Relaxed structures: amorphous Ta94Ba6 oxide

A learned potential made each cell by melting and quenching, and DFT then relaxed it at 0 K.

A cell of the glass, with its volume free (Ba2O72Ta28), relaxed in r2SCAN+rVV10:
102
Lattice="11.5393 0 0 0 11.5393 0 0 0 11.5393" pbc="T T T"
Ta 3.927 1.335 0.138
Ta 10.281 8.846 0.074
Ta 6.795 10.534 0.147
O 10.325 10.76 0.327
O 9.864 2.096 0.361
O 10.772 6.86 0.44
O 0.925 9.329 0.431
Ta 2.893 7.985 0.496
O 8.373 9.223 0.468
O 4.482 7.085 0.742
O 6.021 4.667 0.771
O 2.41 2.361 0.897
O 0.594 4.405 0.89
O 7.312 6.918 1.004
O 1.455 7.169 1.737
Ta 11.475 5.921 1.878
O 4.467 1.142 1.981
O 7.434 1.838 2.017
Ta 5.775 6.162 2.012
O 6.404 10.513 2.01
O 9.855 4.4 2.102
O 10.651 8.851 2.068
O 2.946 9.187 2.112
Ta 9.263 2.313 2.233
Ta 1.45 3.206 2.248
Ta 1.109 9.298 2.45
O 0.818 11.08 2.758
O 4.296 5.355 2.902
O 5.53 7.95 2.861
O 9.653 0.676 2.979
O 0.056 2.182 2.987
Ta 5.976 1.106 3.083
O 1.213 5.003 3.229
O 10.137 6.568 3.237
O 7.137 5.648 3.375
O 2.837 3.194 3.514
O 8.089 9.025 3.591
Ta 8.866 5.056 3.801
Ta 6.288 9.368 3.762
O 8.746 3.182 3.908
Ta 9.934 8.641 3.944
Ta 11.256 0.472 4.175
O 5.644 2.433 4.197
O 0.494 8.49 4.157
Ta 2.989 5.057 4.27
O 5.891 11.171 4.345
O 2.472 6.853 4.577
O 10.348 10.387 4.597
O 1.351 0.162 5.181
O 4.528 5.515 5.55
O 9.565 7.775 5.469
O 5.808 8.478 5.457
O 9.231 5.321 5.595
O 10.627 1.522 5.668
O 2.285 4.212 5.899
O 0.147 6.033 5.881
Ta 1.396 7.767 5.895
O 2.454 9.292 6.035
Ta 5.358 6.915 6.449
Ba 4.64 2.6 6.543
O 3.923 0.175 6.749
O 7.308 3.057 6.769
O 6.924 6.113 6.847
Ta 2.265 11.113 6.78
Ta 9.992 6.548 7.018
O 11.478 8.32 7.081
Ta 1.026 4.84 7.238
O 2.21 6.701 7.313
O 10.822 11 7.361
Ta 11.109 1.408 7.509
O 11.444 3.365 7.522
O 1.412 1.152 7.661
O 9.061 8.09 7.831
Ta 7.316 4.405 7.91
O 4.573 7.2 8.137
O 9.016 5.316 8.151
O 11.357 5.953 8.335
Ta 10.283 9.45 8.326
O 5.435 4.347 8.384
O 1.955 10.168 8.5
O 2.247 4.584 8.719
O 9.91 1.703 8.994
Ta 3.147 6.224 9.098
O 9.225 10.548 9.421
O 7.5 3.629 9.742
O 11.395 9.087 9.87
O 6.787 6.088 9.984
O 0.18 0.228 10.093
Ba 10.253 4.443 10.265
O 9.261 7.688 10.301
Ta 1.552 10.427 10.283
O 4.222 5.385 10.353
O 2.151 7.048 10.427
Ta 5.81 4.303 10.45
O 6.314 9.085 10.498
Ta 9.816 0.566 10.631
O 2.652 0.391 10.703
O 4.796 2.657 10.695
Ta 7.464 7.6 10.832
O 3.21 9.406 10.891
O 7.929 0.363 11.168
O 5.235 11.519 11.283

A cell of the glass, with its volume free (Ba2O72Ta28), relaxed in r2SCAN+rVV10:
102
Lattice="11.7196 0 0 0 11.7196 0 0 0 11.7196" pbc="T T T"
O 8.706 6.17 0.247
O 1.938 10.901 0.274
O 6.191 2.268 0.408
O 4.383 11.665 0.544
O 2.368 1.905 0.645
O 4.102 4.654 0.592
Ta 4.212 6.634 0.581
O 11.255 1.242 0.66
O 4.055 8.662 0.666
O 6.063 6.813 0.791
Ta 7.715 7.841 0.862
Ta 7.994 2.815 1.042
O 9.553 8.758 1.185
Ta 1.112 0.515 1.311
Ta 2.862 3.535 1.425
O 9.674 3.686 1.434
O 1.334 4.513 1.39
O 10.788 6.009 1.528
O 6.91 9.314 1.779
O 8.249 1.253 1.926
O 2.835 6.722 1.897
Ta 7.414 11.133 1.904
O 7.363 4.316 2.107
Ta 0.946 6.408 2.066
O 0.005 10.798 2.108
Ta 8.998 5.329 2.34
O 8.162 7.03 2.588
O 0.255 8.119 2.593
Ta 10.611 9.437 2.616
O 8.97 10.708 2.906
O 1.481 1.219 3.033
O 6.08 11.602 3.075
O 3.493 3.447 3.184
O 0.915 5.713 3.753
O 9.305 5.313 4.208
O 10.811 0.634 4.316
O 8.088 0.969 4.65
O 11.617 3.377 4.618
O 10.353 9.578 4.552
Ta 0.641 1.604 4.743
O 5.339 1.967 4.68
Ta 6.314 0.288 5.019
Ta 4.064 3.318 5.048
Ta 9.395 11.241 5
O 2.695 7.814 5.176
O 4.477 5.116 5.335
O 7.547 7.775 5.323
O 2.287 2.766 5.458
Ta 0.303 5.055 5.527
O 5.231 10.377 5.503
O 7.678 10.392 5.466
O 1.953 0.348 5.637
Ta 9.029 6.64 5.744
O 10.995 6.616 5.701
Ta 3.458 6.628 6.222
Ta 6.388 9.02 6.225
O 1.964 5.325 6.29
O 5.085 7.699 6.465
O 0.116 1.63 6.646
O 9.718 0.147 6.766
O 6.502 0.865 6.806
Ba 8.753 2.881 6.765
O 8.402 5.41 6.824
O 4.203 2.75 6.983
Ba 2.462 9.862 7.04
Ta 2.446 1.513 7.179
O 11.259 4.373 7.2
O 9.41 7.983 7.25
O 3.865 0.398 7.668
O 11.356 10.197 7.786
O 2.868 7.286 7.952
O 6.591 9.46 8.041
Ta 11.224 0.406 8.075
Ta 5.515 1.783 8.194
O 1.795 2.938 8.324
O 6.648 3.155 8.267
O 1.38 0.306 8.368
Ta 10.284 8.832 8.597
O 10.567 2.299 8.746
O 0.304 7.925 8.808
Ta 0.354 3.988 8.911
O 8.914 10.133 9.159
O 1.483 5.419 9.294
O 6.671 0.476 9.407
Ta 1.893 7.268 9.617
Ta 7.112 10.226 9.732
O 4.541 1.818 9.909
O 10.767 0.174 9.968
O 10.618 5.141 9.952
O 2.54 9.128 9.989
O 5.077 10.423 10.199
O 9.937 7.932 10.28
O 0.276 3.085 10.648
O 3.542 6.708 10.606
Ta 10.533 1.907 10.719
O 7.302 8.737 10.866
O 8.744 2.437 11
Ta 5.57 0.818 11.119
Ta 10.531 6.435 11.224
Ta 3.559 10.052 11.328
O 0.708 6.941 11.47
O 7.198 11.327 11.676
